Relaxed structures from a DFT study of interstitial Mo in InAl7N8 (Cm)

They can include metastable forms and reference structures, such as a clean host or a free molecule. Learned potentials proposed many of the starting structures, and made any amorphous part.

A periodic cell (Al56In8MoN64, charge +5, atomic moments summing to 0.9 μB), relaxed in r2SCAN:
129
Lattice="-10.1702 -6.3149 -0.003 10.1702 -6.3149 0.003 0.0301 -6.3149 10.9582" pbc="T T T"
In -0.003 -12.629 0.037
N -3.003 -9.479 0.014
N 1.913 -9.479 0.015
In 5.062 -9.469 0.005
N -8.074 -6.315 0.027
N -3.157 -6.315 0.024
N 2.108 -6.315 0.002
Al 5.067 -6.314 0.044
N 7.035 -6.314 0.021
N -3.003 -3.15 0.014
N 1.913 -3.151 0.015
In 5.062 -3.16 0.005
Al -0.027 -9.454 0.069
Al -5.09 -6.314 0.054
Al -0.027 -3.175 0.07
Al -2.557 -7.904 0.925
Al 2.556 -7.882 0.945
Al -2.557 -4.725 0.925
Al 2.555 -4.747 0.945
Al -2.555 -11.047 0.961
Al 2.542 -11.047 0.966
N -0.668 -10.929 1.014
N -0.684 -8.001 0.993
Al -7.628 -7.897 0.963
Al 7.616 -7.896 0.964
N -5.761 -7.778 1.002
N 4.423 -7.774 1.019
N -5.762 -4.851 1.002
N 4.423 -4.855 1.019
N -0.684 -4.629 0.993
N -0.668 -1.7 1.013
Al 5.049 -11.041 2.734
Al 0.02 -8.01 2.667
Al -5.122 -7.903 2.731
N -3.206 -7.912 2.734
N -3.206 -4.718 2.734
Al 0.02 -4.62 2.667
Al -0.004 -14.209 2.756
N -3.182 -11.079 2.767
Al -0.004 -11.05 2.757
N 1.911 -11.033 2.766
N -8.26 -7.911 2.763
N 1.895 -7.909 2.772
Al 5.074 -7.865 2.758
N 6.989 -7.864 2.77
Al 5.073 -4.763 2.758
N 1.895 -4.72 2.772
N -0.711 -9.465 3.536
N -5.75 -6.315 3.515
Al -2.689 -6.315 3.477
N -0.628 -6.315 3.452
N 4.343 -6.314 3.549
N -0.711 -3.164 3.536
Al -2.48 -12.629 3.65
Al 2.499 -12.63 3.647
Al -7.558 -9.459 3.629
Al -2.605 -9.494 3.635
Al 2.612 -9.484 3.631
Al 7.566 -9.45 3.638
Al 2.474 -6.315 3.633
N -0.559 -12.629 3.67
N -5.651 -9.479 3.664
N 4.52 -9.464 3.667
Mo -0.624 -6.315 5.293
N -2.743 -6.315 5.45
In 0.068 -15.737 5.455
In -5.014 -12.629 5.458
N -2.924 -12.63 5.484
Al 0.012 -12.629 5.508
N 1.976 -12.629 5.505
Al -5.061 -9.474 5.489
N -3.112 -9.479 5.5
In 0.067 -9.521 5.455
N 2.156 -9.506 5.471
Al 5.11 -9.469 5.492
N 7.059 -9.465 5.502
N -8.014 -9.437 5.469
In -5.076 -6.314 5.463
N 1.86 -6.314 5.61
Al -2.505 -14.188 6.44
Al 2.597 -14.183 6.436
Al -2.505 -11.07 6.44
Al 2.597 -11.075 6.436
Al -7.493 -10.938 6.37
Al 2.678 -8.006 6.373
N -0.626 -14.104 6.497
N -0.626 -11.154 6.497
Al 7.56 -10.966 6.49
N -5.679 -10.936 6.483
N 4.505 -10.937 6.491
N -5.666 -8.005 6.488
Al -2.611 -7.978 6.487
N 4.491 -8.007 6.486
N -0.608 -7.77 6.581
N -0.609 -4.859 6.579
Al 1.005 -6.316 7.289
Al -5.053 -14.219 8.234
N -3.162 -14.214 8.235
N 1.934 -14.199 8.232
Al 0.021 -14.147 8.236
N -8.339 -11.153 8.174
Al 0.021 -11.114 8.236
N 1.934 -11.061 8.231
Al -5.054 -11.039 8.234
N -3.162 -11.045 8.235
N 1.832 -7.792 8.179
Al 5.082 -14.231 8.26
Al 5.083 -11.027 8.26
N 7.03 -11.021 8.272
N -3.141 -7.923 8.27
Al -0.142 -17.199 8.418
Al -0.142 -8.061 8.419
N -0.616 -6.315 8.93
N -0.696 -12.63 9.002
N -5.8 -9.495 8.985
N 4.37 -9.449 8.987
Al 2.505 -15.756 9.149
N -5.623 -12.629 9.144
Al -2.577 -12.63 9.136
Al 2.618 -12.629 9.143
N 4.541 -12.629 9.144
Al 2.505 -9.504 9.149
Al -2.531 -15.728 9.173
N -0.608 -15.676 9.206
Al 7.567 -12.629 9.152
N -0.608 -9.584 9.206
Al -2.532 -9.531 9.173
Al -7.469 -12.63 9.251
In 0.031 -12.63 10.948

A periodic cell (Al56In8MoN64, charge +5, atomic moments summing to 0.9 μB), relaxed in r2SCAN:
129
Lattice="-10.1702 -6.3149 -0.003 10.1702 -6.3149 0.003 0.0301 -6.3149 10.9582" pbc="T T T"
In 0.001 -12.627 0.006
In -5.096 -9.473 0.018
N -2.984 -9.465 0.009
N 1.924 -9.465 0.024
In 5.079 -9.465 0.014
N -8.058 -6.312 0.011
In -0.001 -6.323 0.006
Al 5.063 -6.31 0.037
N 7.01 -6.312 0.029
N -2.976 -3.166 0.002
N 1.916 -3.151 0.026
Al -0.014 -9.479 0.055
Al -5.181 -6.306 0.105
N -3.224 -6.311 0.14
Al -0.022 -3.149 0.053
Al 2.542 -7.884 0.934
Al 7.625 -7.885 0.94
Al 2.538 -4.728 0.947
Al -2.55 -11.052 0.954
Al 2.526 -11.045 0.95
N -0.679 -10.935 1.01
N -0.681 -8.005 0.999
Al -7.64 -7.892 0.96
Al -2.555 -7.912 0.989
N -5.769 -7.791 1.03
N 4.415 -7.768 1.006
N 4.413 -4.851 1.005
N -5.776 -4.826 1.028
Al -2.549 -4.719 0.98
N -0.675 -4.632 0.994
N -0.676 -1.69 1.011
Al -0.023 -11.034 2.731
Al -0.023 -7.899 2.743
N 1.881 -7.893 2.74
Al 5.064 -7.879 2.734
Al 0.004 -4.728 2.738
Al 5.061 -4.732 2.733
Al -0.001 -1.6 2.729
N -3.186 -11.062 2.786
Al 5.066 -11.072 2.752
N 1.876 -11.044 2.759
N -8.275 -7.9 2.764
Al -5.104 -7.872 2.761
N -3.183 -7.869 2.769
N 6.981 -7.875 2.791
N -3.191 -4.76 2.759
N 1.901 -4.711 2.752
N -0.692 -9.479 3.545
Al 2.537 -9.464 3.531
Al 7.62 -9.5 3.514
N -5.788 -6.305 3.532
N 4.368 -6.316 3.479
N -0.693 -3.157 3.504
Al -2.486 -12.621 3.604
N -0.597 -12.632 3.643
Al 2.509 -12.63 3.622
Al -7.601 -9.463 3.641
N 4.452 -9.468 3.61
Al -2.598 -9.443 3.622
Al -2.482 -6.315 3.646
Al 2.47 -6.302 3.608
N -5.683 -9.469 3.655
N -0.561 -6.311 3.662
Al 0.071 -12.651 5.378
N 7.17 -9.655 5.416
N -3.201 -9.347 5.444
In 4.956 -6.184 5.411
N 1.931 -12.626 5.496
In 0.082 -9.486 5.46
N 2.304 -9.454 5.499
Al 4.401 -9.533 5.451
In 10.161 -9.474 5.464
N -8.069 -9.444 5.486
Al -5.163 -9.393 5.481
In -5.025 -6.305 5.463
N -2.922 -6.326 5.482
Al 0.016 -6.316 5.491
N 2.001 -6.296 5.502
N -2.97 -12.588 5.59
Mo 6.961 -8.132 6.305
Al 2.568 -14.202 6.438
Al -7.628 -10.995 6.449
Al -2.701 -10.794 6.358
Al -2.488 -7.861 6.433
N -0.711 -14.065 6.51
N -0.728 -11.206 6.504
Al 7.73 -11.187 6.499
Al 2.545 -11.133 6.493
N 4.403 -10.99 6.526
N -5.723 -10.87 6.51
N -5.746 -7.959 6.497
N 4.743 -8.012 6.48
N -0.58 -7.813 6.483
Al 2.482 -7.823 6.469
N -0.588 -4.86 6.504
Al -1.605 -12.679 7.259
N 1.934 -14.188 8.249
Al 5.099 -14.211 8.235
N -3.116 -11.09 8.198
Al -5.102 -11.013 8.249
Al 5.099 -11.04 8.247
N 7.018 -11.019 8.238
N -3.145 -7.916 8.224
Al 0.082 -14.297 8.286
Al -5.158 -14.207 8.344
N -3.161 -14.175 8.282
N -8.225 -11.058 8.251
N 1.908 -11.068 8.259
Al 0.053 -10.985 8.297
Al 0.024 -7.858 8.251
N 1.966 -7.862 8.252
Al 0.042 -4.772 8.254
N -0.798 -12.642 8.937
N -5.753 -9.459 9.004
N 4.392 -9.478 9.005
N -0.689 -6.315 9
Al 2.634 -12.635 9.149
N 4.54 -12.622 9.146
N -0.552 -9.451 9.149
Al -2.439 -15.842 9.182
N -0.55 -15.81 9.155
Al 2.533 -15.788 9.153
Al -7.568 -12.599 9.163
N -5.626 -12.602 9.167
Al 7.595 -12.64 9.153
Al 2.51 -9.468 9.163
Al -2.462 -9.433 9.154
Al -2.749 -12.575 9.364
N 2.121 -12.622 10.946

A periodic cell (Al28In4MoN32, charge +5, atomic moments summing to 0.9 μB), relaxed in r2SCAN:
65
Lattice="-5.0701 6.3149 5.4776 5.0701 6.3149 -5.4776 -5.1002 6.3149 -5.4806" pbc="T T T"
Al 0.018 11.02 -8.212
N -0.681 9.447 -7.513
Al -2.547 9.464 -7.407
Al -2.461 12.586 -7.304
N -0.55 12.603 -7.28
Al -2.791 15.845 -7.087
Al -4.813 9.543 -5.658
In -0.142 9.583 -5.572
N -2.873 6.3 -5.463
N -2.967 9.481 -5.489
In -5.057 12.622 -5.472
N -2.96 12.618 -5.476
N 2.109 9.405 -5.352
Al -5.147 15.773 -5.375
N -3.21 15.771 -5.331
Al 1.518 7.691 -4.628
N -0.426 7.75 -4.499
Al -2.439 7.872 -4.543
N -5.355 8.021 -4.452
N -5.82 10.8 -4.474
Al -2.47 11.084 -4.511
Al -2.541 14.186 -4.473
N -5.745 14.269 -4.462
N -5.749 17.284 -4.454
N -0.595 11.191 -4.437
Al 0.029 4.74 -2.755
N 1.966 7.94 -2.765
N 1.929 4.763 -2.737
N -2.986 7.894 -2.714
N -3.151 11.008 -2.743
Al -5.018 11.061 -2.714
Al 0.002 11.066 -2.702
Al -5.055 14.193 -2.74
N -3.156 14.204 -2.666
N -3.147 4.695 -2.649
Al -0.094 7.89 -2.623
Al -4.806 7.766 -2.533
N -5.836 9.402 -2.033
N -0.646 6.279 -1.943
Al -7.567 12.648 -1.856
N -5.679 12.59 -1.89
N -0.692 12.625 -1.944
Al -2.442 3.12 -1.822
N -0.526 3.146 -1.828
Al -2.511 6.267 -1.812
Al -2.431 9.498 -1.811
N -0.512 9.486 -1.776
Al -2.583 12.607 -1.823
In -10.062 12.528 -0.067
Al -5.257 12.453 -0.076
N -3.279 12.484 -0.058
Al -5.107 6.342 0.046
N -3.163 6.384 -0.018
In -5.034 9.437 0.03
N -2.942 9.466 -0.017
Al -2.698 4.91 0.916
Al -2.512 7.912 0.947
Al -2.527 11.048 0.934
N -5.745 7.78 1.008
Al -7.614 11.017 1.025
N -5.763 11.084 1.014
Mo -1.563 2.714 1.62
Al -5.063 7.856 2.738
N -3.158 7.866 2.743
N -3.129 4.718 2.76

A periodic cell (Al28In4MoN32, charge +5, net moment 1 μB), relaxed in HSE06:
65
Lattice="-5.0701 6.3149 5.4776 5.0701 6.3149 -5.4776 -5.1002 6.3149 -5.4806" pbc="T T T"
Al -0.215 11.19 -8.039
N -0.646 9.472 -7.465
Al -2.587 9.472 -7.274
Al -2.523 12.693 -7.276
N -0.606 12.73 -7.22
N -2.97 6.325 -5.471
N 1.977 6.33 -5.456
N -3.134 9.472 -5.455
In 0.039 9.472 -5.453
N 2.131 9.472 -5.462
In -5.059 12.632 -5.484
N -2.97 12.619 -5.471
Al 0.055 6.33 -5.421
Al -5.08 9.472 -5.414
N -2.964 15.787 -5.371
Al -2.521 7.913 -4.562
Al -2.521 11.031 -4.562
N -0.647 7.77 -4.498
Al 2.572 7.91 -4.513
N -5.732 7.981 -4.473
N -5.732 10.964 -4.473
N -0.647 11.175 -4.498
Al -2.274 13.943 -4.466
N -5.666 14.398 -4.426
N -5.666 17.176 -4.426
Mo -4.103 15.787 -4.014
N -3.239 4.632 -2.797
N -3.201 7.866 -2.765
Al -0.021 7.87 -2.754
N -3.201 11.078 -2.765
Al -0.021 11.075 -2.753
N -3.239 14.313 -2.797
Al 0.074 4.751 -2.657
N 1.991 4.773 -2.667
Al -5.095 7.92 -2.746
N 1.895 7.894 -2.703
Al -5.095 11.024 -2.746
Al -5.286 14.07 -2.562
N -0.712 6.305 -1.955
N -5.752 9.472 -1.951
Al -2.611 9.472 -2.037
N -0.691 9.472 -1.952
N -0.711 12.639 -1.955
Al -7.624 9.472 -1.937
N -0.515 3.157 -1.8
Al -2.58 6.367 -1.803
Al -7.594 12.566 -1.798
Al -2.58 12.578 -1.803
Al -2.384 3.157 -1.73
N -5.676 12.53 -1.742
Al -0.955 9.472 -0.173
N -3.093 6.299 0.022
In -5.016 9.472 -0.031
N -2.826 9.472 -0.022
In -10.13 12.627 -0.007
Al -5.015 6.3 0.057
Al -2.498 4.72 0.964
N -5.546 7.79 1.046
Al -2.602 7.824 1.014
Al -2.601 11.12 1.014
N -5.546 11.154 1.046
Al -7.344 11.317 1.011
N -3.175 4.736 2.775
Al -4.996 7.878 2.821
N -3.079 7.857 2.81

A periodic cell (Al28In4MoN32, charge +4), relaxed in HSE06:
65
Lattice="-5.0701 6.3149 5.4776 5.0701 6.3149 -5.4776 -5.1002 6.3149 -5.4806" pbc="T T T"
Al -0.161 11.191 -8.062
N -0.642 9.472 -7.475
Al -2.577 9.472 -7.285
Al -2.518 12.683 -7.277
N -0.603 12.721 -7.222
N -2.965 6.33 -5.469
N 1.97 6.336 -5.457
N -3.133 9.472 -5.461
In 0.038 9.472 -5.466
N 2.132 9.472 -5.464
In -5.059 12.634 -5.48
N -2.965 12.615 -5.469
Al 0.049 6.333 -5.42
Al -5.087 9.472 -5.423
N -2.89 15.788 -5.384
Al -2.521 7.916 -4.557
Al -2.521 11.028 -4.557
N -0.646 7.777 -4.492
Al 2.571 7.912 -4.516
N -5.731 7.986 -4.472
N -5.731 10.959 -4.473
N -0.646 11.168 -4.492
Al -2.29 13.958 -4.459
N -5.716 14.354 -4.417
N -5.717 17.22 -4.417
Mo -4.121 15.789 -4.105
N -3.223 4.66 -2.775
N -3.197 7.869 -2.76
N -3.198 11.075 -2.76
N -3.224 14.285 -2.776
Al 0.064 4.751 -2.656
N 1.973 4.772 -2.666
Al -5.091 7.918 -2.743
Al -0.021 7.874 -2.744
N 1.9 7.895 -2.7
Al -5.091 11.027 -2.744
Al -0.021 11.07 -2.744
Al -5.233 14.068 -2.584
N -0.709 6.31 -1.95
N -5.741 9.472 -1.952
Al -2.61 9.472 -2.019
N -0.709 12.635 -1.95
Al -7.616 9.472 -1.92
N -0.693 9.472 -1.934
Al -2.417 3.157 -1.761
N -0.531 3.157 -1.802
Al -2.585 6.344 -1.814
Al -7.589 12.576 -1.799
Al -2.586 12.601 -1.815
N -5.674 12.538 -1.744
Al -0.941 9.472 -0.138
N -3.1 6.293 0.021
In -5.024 9.472 -0.02
N -2.832 9.472 -0.022
In -10.129 12.625 -0.003
Al -5.021 6.296 0.057
Al -2.499 4.718 0.962
N -5.553 7.782 1.047
Al -2.596 7.818 1.016
Al -2.596 11.126 1.015
N -5.553 11.163 1.047
Al -7.361 11.301 1.019
N -3.171 4.734 2.778
Al -5.007 7.878 2.822
N -3.096 7.858 2.812

A periodic cell (Al28In4MoN32, charge +3, net moment 3 μB), relaxed in HSE06:
65
Lattice="-5.0701 6.3149 5.4776 5.0701 6.3149 -5.4776 -5.1002 6.3149 -5.4806" pbc="T T T"
Al -0.178 11.239 -8.059
N -0.633 9.472 -7.503
Al -2.584 9.472 -7.293
Al -2.534 12.698 -7.273
Al -2.578 15.787 -7.287
N -0.618 12.748 -7.215
N -2.953 6.304 -5.46
N 1.967 6.345 -5.467
N -3.116 9.472 -5.46
In 0.048 9.472 -5.48
N 2.139 9.472 -5.464
In -5.046 12.644 -5.486
N -2.953 12.641 -5.46
Al 0.045 6.325 -5.414
Al -5.071 9.472 -5.425
N -2.83 15.787 -5.375
Al -2.514 7.89 -4.556
Al -2.514 11.055 -4.556
Al -2.318 14.114 -4.554
N -0.639 7.785 -4.502
Al 2.577 7.914 -4.51
N -5.721 7.985 -4.482
N -5.721 10.959 -4.482
N -0.639 11.159 -4.502
N -5.758 14.323 -4.43
N -5.758 17.251 -4.43
Mo -4.257 15.788 -3.858
N -3.193 4.697 -2.758
N -3.194 7.87 -2.761
Al -0.009 7.878 -2.752
N -3.194 11.075 -2.761
Al -0.009 11.067 -2.752
N -3.193 14.248 -2.758
Al 0.056 4.76 -2.667
N 1.971 4.775 -2.664
Al -5.09 7.933 -2.747
N 1.903 7.904 -2.705
Al -5.09 11.012 -2.747
Al -5.249 14.02 -2.581
N -0.692 6.321 -1.952
N -5.743 9.472 -1.962
Al -2.609 9.472 -2.014
N -0.692 12.624 -1.952
N -0.687 9.472 -1.942
Al -2.4 3.157 -1.754
N -0.519 3.157 -1.802
Al -2.57 6.326 -1.836
Al -7.604 12.561 -1.795
Al -2.57 12.618 -1.836
N -5.688 12.511 -1.738
Al -0.918 9.472 -0.146
N -3.103 6.284 0.011
In -5.039 9.472 -0.023
N -2.826 9.472 -0.027
In -10.116 12.616 -0.009
Al -5.025 6.304 0.064
Al -7.388 11.145 0.924
Al -2.493 4.715 0.968
N -5.548 7.777 1.047
Al -2.602 7.812 1.005
Al -2.602 11.133 1.005
N -5.548 11.168 1.047
N -3.167 4.726 2.772
Al -5.014 7.87 2.811
N -3.099 7.854 2.814

A periodic cell (Al28In4MoN32, charge +2, net moment 2 μB), relaxed in HSE06:
65
Lattice="-5.0701 6.3149 5.4776 5.0701 6.3149 -5.4776 -5.1002 6.3149 -5.4806" pbc="T T T"
Al -0.171 11.245 -8.093
N -0.668 9.472 -7.521
Al -2.612 9.472 -7.305
Al -2.564 12.688 -7.278
Al -2.599 15.786 -7.28
N -0.65 12.741 -7.218
N -2.985 6.309 -5.463
N 1.92 6.35 -5.469
N -3.154 9.472 -5.467
In 0.005 9.472 -5.502
N 2.098 9.471 -5.476
In -5.082 12.644 -5.483
N -2.985 12.634 -5.463
Al 0.002 6.33 -5.417
Al -5.116 9.471 -5.438
N -2.818 15.786 -5.384
Al -2.552 7.894 -4.552
Al -2.552 11.049 -4.552
N -0.676 7.792 -4.498
Al 2.538 7.915 -4.518
N -5.758 7.992 -4.484
N -5.758 10.95 -4.484
N -0.676 11.151 -4.498
Al -2.368 14.116 -4.543
N -5.844 14.267 -4.411
N -5.844 17.305 -4.411
Mo -4.309 15.786 -3.905
N -3.226 7.876 -2.756
N -3.226 11.067 -2.756
N -3.212 4.727 -2.746
Al 0.007 4.76 -2.664
N 1.914 4.773 -2.66
Al -5.122 7.931 -2.748
Al -0.043 7.884 -2.747
N 1.872 7.905 -2.707
Al -5.122 11.012 -2.748
Al -0.043 11.058 -2.747
N -3.212 14.216 -2.746
Al -5.242 14.013 -2.615
N -5.766 9.471 -1.968
Al -2.637 9.471 -1.987
N -0.724 6.329 -1.949
N -0.723 9.471 -1.929
N -0.724 12.614 -1.95
Al -2.476 3.156 -1.792
N -0.577 3.157 -1.807
Al -2.606 6.32 -1.839
Al -7.634 12.57 -1.801
Al -2.605 12.622 -1.839
N -5.72 12.517 -1.741
Al -0.907 9.471 -0.105
N -3.15 6.278 0.008
In -5.096 9.472 -0.013
N -2.863 9.472 -0.02
In -10.152 12.613 -0.005
Al -5.068 6.298 0.061
Al -7.438 11.142 0.935
Al -2.532 4.713 0.96
N -5.59 7.765 1.05
Al -2.643 7.805 1.006
Al -2.644 11.138 1.006
N -5.59 11.178 1.05
N -3.198 4.723 2.771
Al -5.063 7.868 2.813
N -3.156 7.855 2.818

A periodic cell (Al28In4MoN32, charge +1, net moment 1 μB), relaxed in HSE06:
65
Lattice="-5.0701 6.3149 5.4776 5.0701 6.3149 -5.4776 -5.1002 6.3149 -5.4806" pbc="T T T"
Al -0.153 11.22 -8.11
N -0.691 9.472 -7.496
Al -2.618 9.472 -7.302
Al -2.561 12.681 -7.283
Al -2.577 15.786 -7.294
N -0.647 12.728 -7.232
N -2.982 6.314 -5.467
N 1.91 6.347 -5.466
N -3.157 9.471 -5.459
In 0.008 9.472 -5.503
N 2.102 9.471 -5.47
N -2.982 12.629 -5.467
In -5.077 12.655 -5.481
Al -0.01 6.329 -5.421
Al -5.116 9.471 -5.439
Al -0.01 12.614 -5.421
N -2.735 15.786 -5.442
Al -2.413 14.15 -4.555
N -0.675 7.795 -4.492
Al -2.55 7.89 -4.547
Al 2.54 7.908 -4.523
N -5.754 7.99 -4.49
N -5.754 10.953 -4.49
Al -2.55 11.053 -4.547
N -0.675 11.147 -4.492
N -5.872 14.249 -4.419
N -5.872 17.324 -4.419
Mo -4.301 15.786 -3.849
Al -5.112 7.921 -2.754
N -3.218 7.879 -2.753
Al -5.112 11.021 -2.754
N -3.218 11.064 -2.753
N -3.181 4.752 -2.712
Al -0.011 4.764 -2.669
N 1.895 4.77 -2.658
Al -0.038 7.888 -2.743
N 1.878 7.901 -2.717
Al -0.038 11.054 -2.743
N -3.181 14.191 -2.712
Al -5.223 14.038 -2.632
N -5.741 9.472 -1.996
Al -2.636 9.471 -1.965
N -0.717 6.339 -1.945
N -0.719 9.471 -1.918
N -0.716 12.604 -1.945
Al -2.48 3.157 -1.794
N -0.579 3.156 -1.804
Al -2.599 6.321 -1.834
N -5.717 12.53 -1.755
Al -7.631 12.577 -1.806
Al -2.598 12.622 -1.834
Al -0.868 9.471 -0.079
N -3.16 6.281 0.012
In -5.145 9.472 -0.013
N -2.872 9.472 -0.016
In -10.147 12.602 -0.003
Al -7.483 11.108 0.923
Al -2.53 4.72 0.954
Al -2.652 7.811 1.004
Al -2.652 11.132 1.005
N -5.612 7.755 1.05
N -5.612 11.188 1.05
N -3.192 4.727 2.761
Al -5.081 7.864 2.808
N -3.175 7.858 2.819

A periodic cell (Al28In4MoN32), relaxed in HSE06:
65
Lattice="-5.0701 6.3149 5.4776 5.0701 6.3149 -5.4776 -5.1002 6.3149 -5.4806" pbc="T T T"
Al -0.059 11.033 -8.168
N -0.734 9.484 -7.426
Al -2.703 15.577 -7.439
Al -2.612 9.509 -7.298
Al -2.5 12.595 -7.298
N -0.589 12.609 -7.284
N -2.941 6.327 -5.468
In 0.023 9.452 -5.486
N -2.947 12.628 -5.468
Al -5.085 15.796 -5.46
N -3.138 15.785 -5.452
Al 0.011 6.278 -5.445
N 2.128 9.45 -5.431
Al -5.094 9.455 -5.418
N -3.141 9.47 -5.447
In -5.049 12.629 -5.44
N -0.643 7.769 -4.485
Al 2.57 7.849 -4.548
N -5.719 7.949 -4.499
Al -2.508 7.89 -4.525
N -5.707 10.932 -4.458
Al -2.514 11.049 -4.529
N -0.632 11.148 -4.477
Al -2.506 14.221 -4.539
N -5.715 14.345 -4.487
N -5.707 17.262 -4.465
N 1.843 7.74 -2.78
Al -0.007 4.749 -2.671
N 1.916 4.752 -2.717
Al -0.049 7.816 -2.74
Al -5.076 7.851 -2.75
N -3.148 7.896 -2.709
Al -5.066 10.995 -2.697
N -3.154 11.022 -2.727
Al 0.027 11.068 -2.743
N -3.143 14.242 -2.718
Al -5.068 14.274 -2.745
N -3.238 4.711 -2.563
N -5.879 9.315 -2.076
N -0.687 12.629 -1.99
N -0.713 6.303 -1.892
Al -2.454 9.473 -1.851
N -5.697 12.778 -1.901
Al -7.627 12.876 -1.95
Al -2.479 3.14 -1.77
N -0.573 3.154 -1.774
Al -2.588 6.323 -1.765
N -0.525 9.463 -1.842
Al -2.589 12.622 -1.849
Mo -6.737 11.042 -0.906
Al -5.084 6.315 0.042
In -4.969 9.47 -0.03
N -2.889 9.482 -0.021
In -10.122 12.607 -0.049
N -3.12 12.603 0.002
N -3.127 6.325 0.065
Al -2.487 7.921 0.926
Al -2.48 4.726 0.968
N -5.71 7.803 0.982
Al -2.494 11.05 0.952
Al -7.685 11.07 1.203
N -5.808 11.175 1.16
Al -5.124 7.915 2.732
N -3.226 8.004 2.689
N -3.117 4.756 2.764

A periodic cell (Al28In4MoN32, charge +6), relaxed in HSE06:
65
Lattice="-5.0701 6.3149 5.4776 5.0701 6.3149 -5.4776 -5.1002 6.3149 -5.4806" pbc="T T T"
Al 0.166 11.13 -8.138
N -0.797 9.458 -7.578
Al -2.502 12.629 -7.355
N -0.601 12.603 -7.364
Al -2.862 9.46 -7.124
Al -4.717 15.774 -5.734
Al -0.14 6.446 -5.546
N 1.816 6.406 -5.535
In 0.014 9.459 -5.471
N 2.098 9.459 -5.508
Al -0.141 12.472 -5.547
In -5.029 12.577 -5.521
N -2.916 12.618 -5.489
N -2.883 15.774 -5.501
Al -5.174 9.459 -5.373
N -3.236 9.46 -5.356
Al 2.531 7.876 -4.56
N -0.712 7.819 -4.494
N -5.765 7.937 -4.484
Al -2.567 7.896 -4.481
N -5.765 10.981 -4.484
Al -2.567 11.023 -4.481
N -0.712 11.099 -4.494
Al -2.426 14.137 -4.534
N -5.572 14.414 -4.518
N -5.574 17.134 -4.518
N -3.065 4.709 -2.754
N 1.9 7.846 -2.756
Al -5.058 7.883 -2.772
Al 0 7.858 -2.777
Al -5.058 11.035 -2.772
Al 0 11.06 -2.776
N -3.064 14.21 -2.753
N 1.926 4.679 -2.731
N -3.162 7.907 -2.667
N -3.162 11.012 -2.666
Al -4.902 14.102 -2.659
Al -0.073 4.732 -2.621
N -5.762 9.459 -2.1
Al -7.621 9.46 -2.009
N -0.688 6.327 -1.948
Al -7.572 12.604 -1.878
N -5.671 12.629 -1.886
N -0.687 12.591 -1.949
Al -2.454 3.145 -1.817
N -0.547 3.144 -1.775
Al -2.561 6.333 -1.817
Al -2.45 9.459 -1.827
N -0.528 9.459 -1.842
Al -2.561 12.585 -1.816
In -5.34 9.46 -0.152
N -3.255 6.196 -0.058
N -7.987 12.616 -0.011
In -10.099 12.656 -0.043
N -2.968 9.458 0.187
Al -2.539 4.728 0.917
Al -3.447 7.701 0.915
Al -7.496 11.096 0.944
Al -3.444 11.217 0.917
N -5.476 7.734 0.991
N -5.476 11.185 0.991
Mo -1.48 9.459 1.554
N -3.169 4.758 2.721
N -3.142 7.927 2.744
Al -5.143 7.872 2.857

A periodic cell (Al28In4MoN32, charge +4, net moment 2 μB), relaxed in HSE06:
65
Lattice="-5.0701 6.3149 5.4776 5.0701 6.3149 -5.4776 -5.1002 6.3149 -5.4806" pbc="T T T"
Al -0.204 11.206 -8.064
N -0.631 9.457 -7.503
Al -2.59 9.457 -7.294
Al -2.536 12.679 -7.281
Al -2.571 15.772 -7.331
N -0.617 12.724 -7.225
N 1.97 6.323 -5.468
N -3.121 9.457 -5.465
In 0.04 9.457 -5.476
N 2.132 9.457 -5.462
In -5.059 12.619 -5.495
N -2.968 12.613 -5.473
Al 0.045 6.31 -5.423
Al -5.073 9.457 -5.423
N -2.921 15.772 -5.348
Al -2.519 7.882 -4.563
Al -2.519 11.031 -4.563
N -0.643 7.763 -4.508
Al 2.571 7.898 -4.511
N -5.729 7.969 -4.481
N -5.729 10.944 -4.481
N -0.643 11.151 -4.508
Al -2.316 14.038 -4.547
N -5.718 14.347 -4.441
N -5.717 17.196 -4.44
Mo -4.185 15.772 -3.894
N -3.208 4.653 -2.774
N -3.201 7.853 -2.768
Al -0.017 7.858 -2.76
N -3.201 11.06 -2.767
Al -0.017 11.055 -2.76
N -3.208 14.261 -2.774
Al 0.058 4.741 -2.675
N 1.978 4.758 -2.678
Al -5.096 7.914 -2.75
N 1.897 7.887 -2.702
Al -5.096 11 -2.75
Al -5.275 14.023 -2.587
N -0.703 6.298 -1.962
N -5.753 9.457 -1.953
Al -2.609 9.457 -2.032
N -0.689 9.457 -1.957
N -0.703 12.616 -1.962
N -0.514 3.142 -1.805
Al -2.577 6.325 -1.832
Al -7.606 12.55 -1.804
Al -2.577 12.589 -1.832
Al -2.384 3.142 -1.734
N -5.688 12.505 -1.747
Al -0.931 9.457 -0.17
N -3.101 6.275 0.01
In -5.012 9.457 -0.031
N -2.822 9.457 -0.032
In -10.129 12.61 -0.017
N -8.038 12.616 0.004
Al -5.026 6.289 0.055
Al -7.387 11.19 0.931
Al -2.5 4.701 0.967
N -5.562 7.772 1.035
Al -2.597 7.801 0.998
N -5.562 11.142 1.035
Al -2.596 11.113 0.998
N -3.173 4.711 2.776
N -3.092 7.841 2.8
Al -5.012 7.858 2.802
